Relaxed structures from a DFT study of these cases:
- Mo(CO)6 adsorbed on a full inhibitor layer of 1,2,4-triazole (bound by triazole + NH2* → C2H2N3* + NH3; 3.4 per nm²) on amorphous Si3N4 with 4.3 NH2 and 4.3 NH per nm²
- the reaction [C2H2N3]* + Mo(CO)6 → [C2H2N3]Mo(CO)5* + CO at a full inhibitor layer of 1,2,4-triazole (bound by triazole + NH2* → C2H2N3* + NH3; 3.4 per nm²) on amorphous Si3N4 with 4.3 NH2 and 4.3 NH per nm²
- the reaction Mo(CO)6 → Mo(CO)5* + CO at a full inhibitor layer of 1,2,4-triazole (bound by triazole + NH2* → C2H2N3* + NH3; 3.4 per nm²) on amorphous Si3N4 with 4.3 NH2 and 4.3 NH per nm²
- the reaction Mo(CO)6 → MoC6O6(NH2)* (in which the surface's Si-N bond parts, with what it took from the surface in brackets) at a full inhibitor layer of 1,2,4-triazole (bound by triazole + NH2* → C2H2N3* + NH3; 3.4 per nm²) on amorphous Si3N4 with 4.3 NH2 and 4.3 NH per nm²
- Mo(CO)6 adsorbed on a full inhibitor layer of 1,2,4-triazole (bound by triazole + NH2* → C2H2N3* + NH3; 3.4 per nm²), less one molecule per cell, on amorphous Si3N4 with 4.3 NH2 and 4.3 NH per nm²
- the reaction [C2H2N3]* + Mo(CO)6 → [C2H2N3]Mo(CO)5* + CO at a full inhibitor layer of 1,2,4-triazole (bound by triazole + NH2* → C2H2N3* + NH3; 3.4 per nm²), less one molecule per cell, on amorphous Si3N4 with 4.3 NH2 and 4.3 NH per nm²
- the reaction Mo(CO)6 → Mo(CO)5* + CO at a full inhibitor layer of 1,2,4-triazole (bound by triazole + NH2* → C2H2N3* + NH3; 3.4 per nm²), less one molecule per cell, on amorphous Si3N4 with 4.3 NH2 and 4.3 NH per nm²
- the reaction Mo(CO)6 → MoC6O6(NH2)* (in which the surface's Si-N bond parts, with what it took from the surface in brackets) at a full inhibitor layer of 1,2,4-triazole (bound by triazole + NH2* → C2H2N3* + NH3; 3.4 per nm²), less one molecule per cell, on amorphous Si3N4 with 4.3 NH2 and 4.3 NH per nm²

They can include metastable forms and reference structures, such as a clean host or a free molecule. Learned potentials proposed many of the starting structures, and made any amorphous part.

A slab (C14H28MoN54O6Si31), relaxed in r2SCAN+rVV10 with the first 39 atoms held:
134
Lattice="10.7284 0 0 0.5929 10.8538 0 0 0 30" pbc="T T F"
H 2.188 4.547 6
H 5.754 2.33 6.18
H 10.494 4.261 6.169
H 3.997 7.335 6.398
H 6.981 8.052 6.417
H 3.483 2.948 6.589
H 6.258 10.457 6.727
H 5.228 4.859 6.786
Si 1.007 4.577 6.898
H 1.956 8.568 7.009
H 10.335 1.802 7.178
N 3.734 6.919 7.282
Si 5.192 1.868 7.478
N 3.711 2.662 7.536
N 8.811 6.255 7.483
H 2.967 10.382 7.474
N 5.474 0.144 7.553
H 8.732 0.884 7.606
H 11.187 8.916 7.608
N 0.959 6.191 7.706
Si 7.428 7.49 7.714
N 8.138 0.096 7.828
Si 4.791 5.75 7.882
Si 2.231 7.385 7.867
N 10.335 8.554 8.019
N 1.193 3.546 8.275
Si 10.277 6.88 8.401
N 3.258 10.443 8.433
Si 10.619 2.415 8.501
N 6.178 6.616 8.522
Si 6.697 0.455 8.707
N 6.376 2.136 8.839
Si 2.889 3.427 8.774
Si 9.291 9.658 8.783
Si 8.696 4.95 8.914
N 7.897 8.588 8.904
N 9.094 3.269 8.985
N 3.942 4.813 9.137
N 2.371 7.853 9.543
Si 2.27 0.8 9.614
N 0.552 1.15 9.56
Si 3.482 9.261 9.634
Si 7.49 3.029 9.845
N 9.798 5.96 9.783
N 7.272 4.739 9.889
N 3.076 2.275 10.01
N 4.98 8.638 10.022
Si 6.636 8.924 10.035
Si 6.424 6.199 10.22
N 7.105 10.535 10.334
N 9.65 10.563 10.293
Si 3.943 5.079 10.83
N 3.432 10.565 10.8
Si 10.532 0.28 10.889
Si 1.972 7.066 11.103
N 7.024 7.599 11.099
N 5.01 6.286 11.24
N 2.318 5.336 11.293
Si 10.02 5.76 11.444
N 7.752 2.454 11.477
Si 8.438 10.356 11.486
Si 3.659 2.461 11.634
N 4.659 3.793 11.65
Si 4.706 7.941 11.633
N 0.977 9.69 11.584
N 11.111 7.054 11.731
N 10.509 4.126 11.832
N 3.038 7.994 12.138
N 4.74 1.261 12.202
N 10.481 1.365 12.27
Si 9.412 2.78 12.332
Si 1.426 4.251 12.333
N 8.984 8.868 12.278
Si 4.377 10.7 12.252
Si 10.653 8.58 12.395
Si 6.446 1.704 12.517
N 8.672 6.013 12.469
Si 7.961 7.533 12.495
N 2.215 2.723 12.602
H 4.965 4.078 12.593
N 5.282 9.276 12.608
Si 2.14 9.362 12.833
N 7.384 0.349 12.903
Si 1.28 1.392 13.207
H 8.681 5.393 13.274
N 2.937 10.835 13.296
H 5.521 9.162 13.588
H 7.761 10.539 13.653
N 0.856 8.805 13.847
N 9.012 3.287 13.902
N 1.398 5.066 13.933
N 6.234 2.526 14.103
N 7.331 7.673 14.165
N 5.624 3.727 14.317
H 9.714 3.874 14.355
H 3.46 5.36 14.38
H 8.57 2.679 14.573
N 10.974 5.322 14.624
H 0.945 8.113 14.579
C 2.433 5.454 14.701
N 7.324 8.893 14.811
N 0.741 1.676 14.863
H 7.28 5.659 14.886
H 9.985 0.158 15.115
C 7.283 6.713 15.123
O 4.348 7.762 15.205
C 6.502 1.984 15.318
H 6.989 1.028 15.438
C 10.535 0.978 15.555
C 5.574 3.82 15.639
N 1.28 2.619 15.696
C 0.677 5.837 15.76
N 2.024 5.951 15.854
O 3.679 0.854 16.076
H 5.141 4.677 16.135
C 7.265 8.561 16.086
C 3.961 8.219 16.185
N 6.112 2.773 16.298
N 7.234 7.228 16.333
H 10.721 6.143 16.538
C 3.256 0.021 16.732
N 10.433 1.419 16.791
C 0.623 2.424 16.822
O 10.972 8.955 16.937
H 7.258 9.31 16.864
C 1.35 9.109 17.184
H 0.813 3.027 17.697
Mo 3.298 9.223 17.823
C 5.148 9.203 18.71
C 2.918 7.444 18.789
O 2.729 6.437 19.288
O 6.153 9.183 19.252
C 2.61 10.419 19.364
O 1.631 0.263 20.178

A slab (C14H28MoN54O6Si31), relaxed in r2SCAN+rVV10 with the first 39 atoms held:
134
Lattice="10.7284 0 0 0.5929 10.8538 0 0 0 30" pbc="T T F"
H 2.188 4.547 6
H 5.754 2.33 6.18
H 10.494 4.261 6.169
H 3.997 7.335 6.398
H 6.981 8.052 6.417
H 3.483 2.948 6.589
H 6.258 10.457 6.727
H 5.228 4.859 6.786
Si 1.007 4.577 6.898
H 1.956 8.568 7.009
H 10.335 1.802 7.178
N 3.734 6.919 7.282
Si 5.192 1.868 7.478
N 3.711 2.662 7.536
N 8.811 6.255 7.483
H 2.967 10.382 7.474
N 5.474 0.144 7.553
H 8.732 0.884 7.606
H 11.187 8.916 7.608
N 0.959 6.191 7.706
Si 7.428 7.49 7.714
N 8.138 0.096 7.828
Si 4.791 5.75 7.882
Si 2.231 7.385 7.867
N 10.335 8.554 8.019
N 1.193 3.546 8.275
Si 10.277 6.88 8.401
N 3.258 10.443 8.433
Si 10.619 2.415 8.501
N 6.178 6.616 8.522
Si 6.697 0.455 8.707
N 6.376 2.136 8.839
Si 2.889 3.427 8.774
Si 9.291 9.658 8.783
Si 8.696 4.95 8.914
N 7.897 8.588 8.904
N 9.094 3.269 8.985
N 3.942 4.813 9.137
N 2.371 7.853 9.543
Si 2.265 0.799 9.612
N 0.547 1.152 9.57
Si 3.479 9.262 9.633
Si 7.488 3.029 9.846
N 9.798 5.961 9.787
N 7.273 4.74 9.892
N 3.082 2.268 9.997
N 4.979 8.642 10.024
Si 6.637 8.922 10.034
Si 6.425 6.2 10.219
N 7.108 10.533 10.335
N 9.653 10.551 10.3
Si 3.942 5.084 10.828
N 3.422 10.564 10.798
Si 10.531 0.277 10.904
Si 1.965 7.073 11.107
N 7.035 7.595 11.089
N 5.011 6.291 11.244
N 2.316 5.342 11.285
N 7.746 2.45 11.478
Si 10.018 5.762 11.453
Si 8.439 10.346 11.491
Si 3.662 2.458 11.616
N 4.658 3.795 11.641
Si 4.697 7.947 11.631
N 0.975 9.691 11.61
N 11.107 7.059 11.743
N 10.506 4.125 11.838
N 3.033 7.995 12.145
N 4.74 1.256 12.182
Si 4.371 10.7 12.245
N 10.474 1.367 12.288
Si 9.403 2.783 12.337
Si 1.429 4.245 12.316
N 8.979 8.866 12.303
Si 10.65 8.581 12.423
Si 6.442 1.694 12.513
N 8.681 6.022 12.492
Si 7.953 7.533 12.497
N 2.214 2.717 12.567
H 4.94 4.064 12.597
N 5.279 9.277 12.608
N 7.384 0.344 12.905
Si 2.14 9.365 12.861
Si 1.286 1.398 13.203
H 8.631 5.363 13.266
N 2.943 10.843 13.299
H 5.435 9.154 13.603
H 7.777 10.538 13.659
N 8.969 3.313 13.889
N 1.438 5.071 13.909
N 0.854 8.812 13.874
N 6.191 2.482 14.114
N 7.224 7.663 14.122
H 3.477 5.65 14.16
N 5.504 3.64 14.34
H 9.689 3.85 14.377
H 8.436 2.751 14.531
C 2.479 5.611 14.571
H 6.691 5.658 14.641
H 0.945 8.148 14.631
N 0.329 5.195 14.697
N 7.3 8.831 14.849
N 0.825 1.745 14.865
C 6.824 6.681 14.965
H 9.862 0.493 15.241
C 6.33 1.855 15.31
O 3.903 8.555 15.344
H 6.84 0.91 15.422
C 10.583 1.195 15.635
C 5.289 3.628 15.648
N 1.606 2.547 15.66
N 2.111 6.081 15.748
C 0.787 5.794 15.779
H 4.766 4.43 16.148
C 6.938 8.452 16.06
N 6.629 7.137 16.185
N 5.787 2.549 16.289
C 3.644 8.623 16.461
H 10.87 6.031 16.613
C 1.023 2.442 16.836
N 10.67 1.614 16.879
H 6.901 9.153 16.881
O 10.849 9.108 17.308
H 1.394 2.979 17.696
C 1.182 9.053 17.729
O 3.259 1.074 18.396
Mo 3.107 8.822 18.415
C 3.546 10.83 18.364
C 2.786 6.798 18.615
O 2.622 5.683 18.791
C 5.034 8.493 19.046
O 6.107 8.311 19.389
C 2.462 9.078 20.357
O 2.089 9.232 21.423

A slab (C14H28MoN54O6Si31), relaxed in r2SCAN+rVV10 with the first 39 atoms held:
134
Lattice="10.7284 0 0 0.5929 10.8538 0 0 0 30" pbc="T T F"
H 2.188 4.547 6
H 5.754 2.33 6.18
H 10.494 4.261 6.169
H 3.997 7.335 6.398
H 6.981 8.052 6.417
H 3.483 2.948 6.589
H 6.258 10.457 6.727
H 5.228 4.859 6.786
Si 1.007 4.577 6.898
H 1.956 8.568 7.009
H 10.335 1.802 7.178
N 3.734 6.919 7.282
Si 5.192 1.868 7.478
N 3.711 2.662 7.536
N 8.811 6.255 7.483
H 2.967 10.382 7.474
N 5.474 0.144 7.553
H 8.732 0.884 7.606
H 11.187 8.916 7.608
N 0.959 6.191 7.706
Si 7.428 7.49 7.714
N 8.138 0.096 7.828
Si 4.791 5.75 7.882
Si 2.231 7.385 7.867
N 10.335 8.554 8.019
N 1.193 3.546 8.275
Si 10.277 6.88 8.401
N 3.258 10.443 8.433
Si 10.619 2.415 8.501
N 6.178 6.616 8.522
Si 6.697 0.455 8.707
N 6.376 2.136 8.839
Si 2.889 3.427 8.774
Si 9.291 9.658 8.783
Si 8.696 4.95 8.914
N 7.897 8.588 8.904
N 9.094 3.269 8.985
N 3.942 4.813 9.137
N 2.371 7.853 9.543
Si 2.265 0.799 9.612
N 0.547 1.152 9.57
Si 3.48 9.262 9.633
Si 7.488 3.029 9.846
N 9.799 5.96 9.787
N 7.273 4.74 9.892
N 3.083 2.267 9.995
N 4.979 8.642 10.024
Si 6.637 8.922 10.034
Si 6.424 6.2 10.219
N 7.108 10.532 10.335
N 9.653 10.552 10.3
Si 3.942 5.084 10.828
N 3.423 10.563 10.798
Si 10.531 0.277 10.904
Si 1.965 7.074 11.108
N 7.035 7.594 11.089
N 5.011 6.291 11.245
N 2.316 5.343 11.288
N 7.746 2.45 11.477
Si 10.019 5.761 11.454
Si 8.439 10.347 11.491
Si 3.663 2.457 11.614
N 4.659 3.794 11.64
Si 4.697 7.948 11.632
N 0.975 9.689 11.607
N 11.107 7.058 11.745
N 10.507 4.124 11.838
N 3.033 7.997 12.147
N 4.741 1.256 12.179
Si 4.371 10.701 12.245
N 10.474 1.365 12.289
Si 9.402 2.781 12.337
Si 1.431 4.243 12.316
N 8.979 8.865 12.301
Si 10.65 8.582 12.424
Si 6.442 1.694 12.513
N 8.684 6.021 12.494
Si 7.954 7.532 12.496
N 2.214 2.716 12.562
H 4.938 4.062 12.598
N 5.279 9.277 12.61
N 7.384 0.344 12.905
Si 2.139 9.367 12.861
Si 1.287 1.399 13.202
H 8.619 5.352 13.259
N 2.943 10.845 13.296
H 5.432 9.154 13.606
H 7.777 10.538 13.659
N 8.964 3.31 13.888
N 1.439 5.069 13.911
N 0.852 8.818 13.874
N 6.186 2.484 14.113
H 3.451 5.75 14.127
N 7.225 7.665 14.122
N 5.493 3.64 14.335
H 9.688 3.841 14.379
H 8.429 2.746 14.526
C 2.461 5.668 14.552
H 0.943 8.166 14.641
N 0.336 5.152 14.711
H 6.677 5.666 14.651
N 7.317 8.834 14.845
N 0.842 1.75 14.866
C 6.821 6.689 14.97
H 9.868 0.521 15.269
C 6.305 1.85 15.308
H 6.814 0.905 15.423
O 3.929 8.68 15.42
C 5.255 3.62 15.639
C 10.62 1.193 15.657
N 1.674 2.504 15.658
N 2.084 6.142 15.724
C 0.775 5.791 15.778
H 4.718 4.416 16.135
C 6.961 8.462 16.06
N 6.639 7.151 16.191
N 5.743 2.538 16.282
H 10.857 6.013 16.613
C 3.732 8.664 16.551
N 10.768 1.564 16.91
C 1.138 2.368 16.853
H 6.936 9.165 16.879
O 10.979 8.763 17.468
H 1.557 2.864 17.715
C 1.313 8.722 17.889
O 3.295 5.417 18.508
C 3.251 6.556 18.483
Mo 3.261 8.615 18.533
C 3.406 10.655 18.725
O 2.944 0.921 18.9
C 5.233 8.501 19.093
O 6.332 8.448 19.396
C 2.634 8.525 20.494
O 2.267 8.469 21.572

A slab (C14H28MoN54O6Si31), relaxed in r2SCAN+rVV10 with the first 39 atoms held:
134
Lattice="10.7284 0 0 0.5929 10.8538 0 0 0 30" pbc="T T F"
H 2.188 4.547 6
H 5.754 2.33 6.18
H 10.494 4.261 6.169
H 3.997 7.335 6.398
H 6.981 8.052 6.417
H 3.483 2.948 6.589
H 6.258 10.457 6.727
H 5.228 4.859 6.786
Si 1.007 4.577 6.898
H 1.956 8.568 7.009
H 10.335 1.802 7.178
N 3.734 6.919 7.282
Si 5.192 1.868 7.478
N 3.711 2.662 7.536
N 8.811 6.255 7.483
H 2.967 10.382 7.474
N 5.474 0.144 7.553
H 8.732 0.884 7.606
H 11.187 8.916 7.608
N 0.959 6.191 7.706
Si 7.428 7.49 7.714
N 8.138 0.096 7.828
Si 4.791 5.75 7.882
Si 2.231 7.385 7.867
N 10.335 8.554 8.019
N 1.193 3.546 8.275
Si 10.277 6.88 8.401
N 3.258 10.443 8.433
Si 10.619 2.415 8.501
N 6.178 6.616 8.522
Si 6.697 0.455 8.707
N 6.376 2.136 8.839
Si 2.889 3.427 8.774
Si 9.291 9.658 8.783
Si 8.696 4.95 8.914
N 7.897 8.588 8.904
N 9.094 3.269 8.985
N 3.942 4.813 9.137
N 2.371 7.853 9.543
Si 2.25 0.796 9.614
N 0.533 1.158 9.603
Si 3.475 9.263 9.634
N 9.794 5.962 9.791
Si 7.487 3.029 9.851
N 7.276 4.743 9.897
N 3.105 2.247 9.965
N 4.976 8.645 10.018
Si 6.635 8.927 10.034
Si 6.43 6.205 10.219
N 7.117 10.532 10.333
N 9.663 10.524 10.323
Si 3.947 5.081 10.823
N 3.374 10.551 10.809
Si 10.519 0.289 10.957
Si 1.963 7.056 11.088
N 7.04 7.604 11.094
N 2.309 5.331 11.245
N 5.015 6.289 11.243
N 7.733 2.455 11.486
Si 10.004 5.756 11.462
Si 8.435 10.33 11.508
Si 3.662 2.446 11.586
N 4.654 3.787 11.635
Si 4.7 7.946 11.627
N 11.107 7.05 11.73
N 0.931 9.71 11.729
N 10.489 4.121 11.839
N 3.028 7.98 12.13
N 4.72 1.237 12.15
Si 1.429 4.219 12.266
Si 4.334 10.703 12.251
N 10.455 1.374 12.356
Si 9.381 2.792 12.365
N 8.986 8.863 12.371
Si 6.416 1.689 12.507
N 2.184 2.679 12.456
N 8.697 6.039 12.533
Si 7.944 7.537 12.52
Si 10.647 8.536 12.461
H 4.989 4.061 12.571
N 5.237 9.286 12.597
N 7.341 0.331 12.891
Si 2.153 9.331 12.88
Si 1.292 1.419 13.241
H 8.57 5.335 13.262
N 2.913 10.822 13.328
H 5.539 9.225 13.563
H 7.829 10.599 13.716
N 8.938 3.339 13.903
N 1.546 5.012 13.855
H 3.563 5.727 13.912
N 0.952 8.551 13.936
N 6.109 2.493 14.076
N 7.07 7.689 14.05
H 6.079 5.814 14.182
H 1.232 7.606 14.192
N 5.755 3.8 14.276
H 9.674 3.827 14.422
C 2.649 5.526 14.45
H 8.302 2.842 14.506
C 6.223 6.798 14.607
N 0.578 4.884 14.814
N 7.066 8.823 14.827
N 1.172 1.979 14.91
C 5.888 1.835 15.244
H 6.059 0.778 15.36
N 2.436 2.32 15.36
C 5.39 3.835 15.55
O 8.352 0.446 15.678
N 2.448 5.749 15.729
N 5.668 7.276 15.701
C 9.765 10.484 15.697
C 6.219 8.511 15.798
H 9.999 1.892 15.887
C 1.168 5.327 15.906
C 0.325 2.068 15.968
H 5.06 4.744 16.034
N 5.466 2.647 16.186
O 8.915 6.768 16.248
C 9.655 7.647 16.197
Mo 11.085 9.08 16.241
C 2.129 10.124 16.421
C 2.239 2.58 16.633
H 5.993 9.2 16.599
O 3.191 10.485 16.645
H 0.662 5.329 16.858
N 0.952 2.446 17.055
H 3.054 2.872 17.278
C 1.415 7.814 17.455
C 10.472 9.694 18.001
O 1.876 7.244 18.333
C 4.796 5.823 18.468
O 4.896 6.853 18.912
O 10.084 10.081 19.011

A slab (C13H28MoN54O5Si31), relaxed in r2SCAN+rVV10 with the first 39 atoms held:
132
Lattice="10.7284 0 0 0.5929 10.8538 0 0 0 30" pbc="T T F"
H 2.188 4.547 6
H 5.754 2.33 6.18
H 10.494 4.261 6.169
H 3.997 7.335 6.398
H 6.981 8.052 6.417
H 3.483 2.948 6.589
H 6.258 10.457 6.727
H 5.228 4.859 6.786
Si 1.007 4.577 6.898
H 1.956 8.568 7.009
H 10.335 1.802 7.178
N 3.734 6.919 7.282
Si 5.192 1.868 7.478
N 3.711 2.662 7.536
N 8.811 6.255 7.483
H 2.967 10.382 7.474
N 5.474 0.144 7.553
H 8.732 0.884 7.606
H 11.187 8.916 7.608
N 0.959 6.191 7.706
Si 7.428 7.49 7.714
N 8.138 0.096 7.828
Si 4.791 5.75 7.882
Si 2.231 7.385 7.867
N 10.335 8.554 8.019
N 1.193 3.546 8.275
Si 10.277 6.88 8.401
N 3.258 10.443 8.433
Si 10.619 2.415 8.501
N 6.178 6.616 8.522
Si 6.697 0.455 8.707
N 6.376 2.136 8.839
Si 2.889 3.427 8.774
Si 9.291 9.658 8.783
Si 8.696 4.95 8.914
N 7.897 8.588 8.904
N 9.094 3.269 8.985
N 3.942 4.813 9.137
N 2.371 7.853 9.543
Si 2.251 0.796 9.614
N 0.535 1.159 9.603
Si 3.476 9.263 9.634
N 9.793 5.963 9.791
Si 7.487 3.029 9.851
N 7.276 4.743 9.897
N 3.108 2.246 9.963
N 4.976 8.646 10.02
Si 6.636 8.926 10.034
Si 6.43 6.205 10.22
N 7.117 10.532 10.334
N 9.662 10.527 10.322
Si 3.946 5.081 10.822
N 3.376 10.552 10.81
Si 10.519 0.289 10.956
Si 1.962 7.055 11.087
N 7.039 7.604 11.096
N 2.308 5.33 11.241
N 5.014 6.289 11.243
N 7.733 2.455 11.486
Si 10.002 5.757 11.462
Si 8.436 10.332 11.509
Si 3.663 2.445 11.585
N 4.654 3.787 11.634
Si 4.699 7.945 11.627
N 11.106 7.049 11.729
N 0.931 9.709 11.726
N 10.486 4.12 11.837
N 3.027 7.979 12.129
N 4.721 1.237 12.154
Si 1.427 4.216 12.261
Si 4.335 10.702 12.253
N 10.455 1.374 12.355
Si 9.381 2.791 12.365
N 8.986 8.863 12.367
Si 6.417 1.69 12.509
N 2.183 2.677 12.451
N 8.696 6.04 12.534
Si 7.943 7.538 12.522
Si 10.646 8.536 12.459
H 4.992 4.063 12.569
N 5.236 9.283 12.601
N 7.344 0.333 12.893
Si 2.153 9.331 12.878
Si 1.292 1.419 13.239
H 8.567 5.336 13.263
N 2.912 10.821 13.328
H 5.513 9.213 13.574
H 7.826 10.594 13.715
N 1.547 5.01 13.848
N 8.942 3.336 13.905
H 3.574 5.696 13.894
N 0.951 8.551 13.934
N 6.112 2.501 14.078
N 7.081 7.7 14.059
H 6.088 5.832 14.226
H 1.231 7.604 14.188
N 5.761 3.808 14.273
H 9.676 3.829 14.421
C 2.66 5.509 14.437
H 8.315 2.833 14.512
C 6.244 6.817 14.642
N 0.583 4.894 14.812
N 7.099 8.84 14.827
N 1.174 1.984 14.907
C 5.899 1.848 15.251
H 6.072 0.792 15.371
N 2.439 2.326 15.351
C 5.403 3.85 15.549
O 8.368 0.438 15.689
N 2.469 5.734 15.716
N 5.717 7.304 15.747
C 9.78 10.475 15.715
C 6.274 8.538 15.819
H 10.005 1.897 15.89
C 1.185 5.33 15.901
C 0.331 2.074 15.967
H 5.076 4.764 16.026
N 5.482 2.665 16.191
C 9.687 7.635 16.219
Mo 11.112 9.077 16.245
O 8.941 6.762 16.27
C 2.143 10.141 16.415
C 2.247 2.585 16.625
H 6.072 9.234 16.621
O 3.202 10.514 16.631
H 0.685 5.341 16.856
N 0.962 2.45 17.053
H 3.064 2.875 17.267
C 1.514 7.834 17.426
C 10.521 9.668 18.019
O 2.041 7.291 18.283
O 10.14 10.044 19.036

A slab (C14H28MoN54O6Si31), relaxed in r2SCAN+rVV10 with the first 39 atoms held:
134
Lattice="10.7284 0 0 0.5929 10.8538 0 0 0 30" pbc="T T F"
H 2.188 4.547 6
H 5.754 2.33 6.18
H 10.494 4.261 6.169
H 3.997 7.335 6.398
H 6.981 8.052 6.417
H 3.483 2.948 6.589
H 6.258 10.457 6.727
H 5.228 4.859 6.786
Si 1.007 4.577 6.898
H 1.956 8.568 7.009
H 10.335 1.802 7.178
N 3.734 6.919 7.282
Si 5.192 1.868 7.478
N 3.711 2.662 7.536
N 8.811 6.255 7.483
H 2.967 10.382 7.474
N 5.474 0.144 7.553
H 8.732 0.884 7.606
H 11.187 8.916 7.608
N 0.959 6.191 7.706
Si 7.428 7.49 7.714
N 8.138 0.096 7.828
Si 4.791 5.75 7.882
Si 2.231 7.385 7.867
N 10.335 8.554 8.019
N 1.193 3.546 8.275
Si 10.277 6.88 8.401
N 3.258 10.443 8.433
Si 10.619 2.415 8.501
N 6.178 6.616 8.522
Si 6.697 0.455 8.707
N 6.376 2.136 8.839
Si 2.889 3.427 8.774
Si 9.291 9.658 8.783
Si 8.696 4.95 8.914
N 7.897 8.588 8.904
N 9.094 3.269 8.985
N 3.942 4.813 9.137
N 2.371 7.853 9.543
Si 2.237 0.798 9.611
N 0.527 1.139 9.618
Si 3.469 9.262 9.626
Si 7.49 3.029 9.845
N 9.798 5.974 9.796
N 7.272 4.74 9.888
N 3.085 2.254 9.977
N 4.976 8.667 9.993
Si 6.633 8.928 10.02
Si 6.405 6.188 10.208
N 7.135 10.534 10.317
N 9.722 10.477 10.342
Si 3.922 5.095 10.821
N 3.344 10.544 10.805
Si 10.547 0.257 11.031
Si 1.965 7.099 11.118
N 6.968 7.595 11.087
N 4.989 6.297 11.221
N 2.302 5.373 11.274
N 7.762 2.453 11.47
Si 10.017 5.773 11.467
Si 8.436 10.334 11.484
Si 3.675 2.473 11.586
N 4.659 3.814 11.62
Si 4.737 7.957 11.607
N 10.515 4.145 11.842
N 11.11 7.085 11.772
N 4.773 1.267 12.098
N 3.054 8.025 12.117
N 0.88 9.706 12.051
Si 4.387 10.737 12.198
N 10.496 1.412 12.346
Si 9.408 2.817 12.35
Si 1.443 4.264 12.311
N 8.883 8.841 12.251
Si 6.457 1.701 12.5
N 2.23 2.735 12.518
N 8.676 6.033 12.5
Si 7.886 7.51 12.498
Si 10.508 8.5 12.532
H 4.943 4.071 12.582
N 5.264 9.314 12.566
N 7.393 0.345 12.891
Si 2.288 9.371 12.978
Si 1.339 1.439 13.228
N 2.433 0.06 13.283
H 8.59 5.346 13.253
H 5.673 9.292 13.494
H 7.826 10.567 13.676
N 8.936 3.384 13.871
N 1.512 5.032 13.908
H 3.489 5.838 14.038
N 7.048 7.652 14.049
N 6.157 2.491 14.079
O 10.513 8.268 14.189
N 5.551 3.702 14.281
H 6.018 5.799 14.27
H 9.687 3.832 14.41
H 8.257 2.935 14.462
C 2.594 5.527 14.556
N 1.887 8.828 14.613
C 6.196 6.795 14.653
N 7.089 8.807 14.798
N 1.034 1.787 14.913
N 0.559 4.753 14.852
C 0.705 8.476 15.141
C 6.175 1.847 15.278
H 2.604 8.997 15.311
H 6.602 0.867 15.413
H 9.748 1.371 15.491
N 2.16 2.161 15.612
C 5.27 3.702 15.577
N 5.678 7.316 15.748
C 10.737 1.671 15.792
C 6.261 8.54 15.797
N 2.394 5.594 15.851
C 1.136 5.102 15.982
H 4.788 4.542 16.058
N 5.643 2.581 16.229
O 8.737 6.299 16.334
H 6.08 9.255 16.587
C 9.456 7.108 16.721
O 8.728 10.814 16.708
C 1.715 2.258 16.846
C 9.519 9.984 16.838
H 0.629 4.984 16.926
N 0.394 1.969 17.01
Mo 10.823 8.514 17.276
C 1.703 9.728 17.565
H 2.366 2.544 17.658
O 2.705 10.281 17.656
C 1.31 7.117 18.184
O 1.931 6.42 18.843
C 10.097 8.764 19.154
O 9.661 8.936 20.199
